Relaxed crystal structures

Bi3ScO6 (R-3), relaxed in HSE06:
{"group": "R-3", "cell": {"a": 10.26, "c": 10.648}, "sites": [["Bi", "18f", 0.0504, 0.2552, 0.2037], ["Sc", "3a", 0, 0, 0], ["Sc", "3b", 0, 0, 0.5], ["O", "18f", 0.0197, 0.1697, 0.8754], ["O", "18f", 0.0572, 0.1968, 0.3925]]}

La3NdO6 (R-3), relaxed in HSE06:
{"group": "R-3", "cell": {"a": 10.21, "c": 12}, "sites": [["La", "18f", 0.0371, 0.2653, 0.2112], ["Nd", "3a", 0, 0, 0], ["Nd", "3b", 0, 0, 0.5], ["O", "18f", 0.0279, 0.1867, 0.8711], ["O", "18f", 0.03, 0.219, 0.405]]}

Nd3HoO6 (R-3), relaxed in HSE06:
{"group": "R-3", "cell": {"a": 9.934, "c": 11.586}, "sites": [["Nd", "18f", 0.0389, 0.266, 0.2088], ["Ho", "3a", 0, 0, 0], ["Ho", "3b", 0, 0, 0.5], ["O", "18f", 0.0276, 0.1849, 0.8759], ["O", "18f", 0.0284, 0.2134, 0.4052]]}

Lu3AlO6 (R-3), relaxed in HSE06:
{"group": "R-3", "cell": {"a": 9.076, "c": 10.459}, "sites": [["Lu", "18f", 0.042, 0.2679, 0.2034], ["Al", "3a", 0, 0, 0], ["Al", "3b", 0, 0, 0.5], ["O", "18f", 0.0273, 0.1817, 0.8889], ["O", "18f", 0.0277, 0.1977, 0.403]]}

SrLa9Sn2O18 (P-3), relaxed in HSE06:
{"group": "P-3", "cell": {"a": 10.312, "c": 11.349}, "sites": [["La", "6g", 0.0397, 0.2661, 0.202], ["La", "6g", 0.7068, 0.6003, 0.5358], ["La", "6g", 0.3734, 0.9333, 0.8689], ["Sr", "2d", "1/3", "2/3", 0.1667], ["Sn", "1a", 0, 0, 0], ["Sn", "2d", "1/3", "2/3", 0.6666], ["Sn", "1b", 0, 0, 0.5], ["O", "6g", 0.0271, 0.1749, 0.8894], ["O", "6g", 0.694, 0.5083, 0.2222], ["O", "6g", 0.3607, 0.8416, 0.5558], ["O", "6g", 0.0368, 0.2361, 0.4064], ["O", "6g", 0.7036, 0.5692, 0.7395], ["O", "6g", 0.3698, 0.9023, 0.0727]]}

Zn3TeO6 (R-3), relaxed in HSE06:
{"group": "R-3", "cell": {"a": 8.599, "c": 10.565}, "sites": [["Zn", "18f", 0.0375, 0.2588, 0.2176], ["Te", "3a", 0, 0, 0], ["Te", "3b", 0, 0, 0.5], ["O", "18f", 0.0251, 0.1856, 0.8864], ["O", "18f", 0.0372, 0.2025, 0.4018]]}
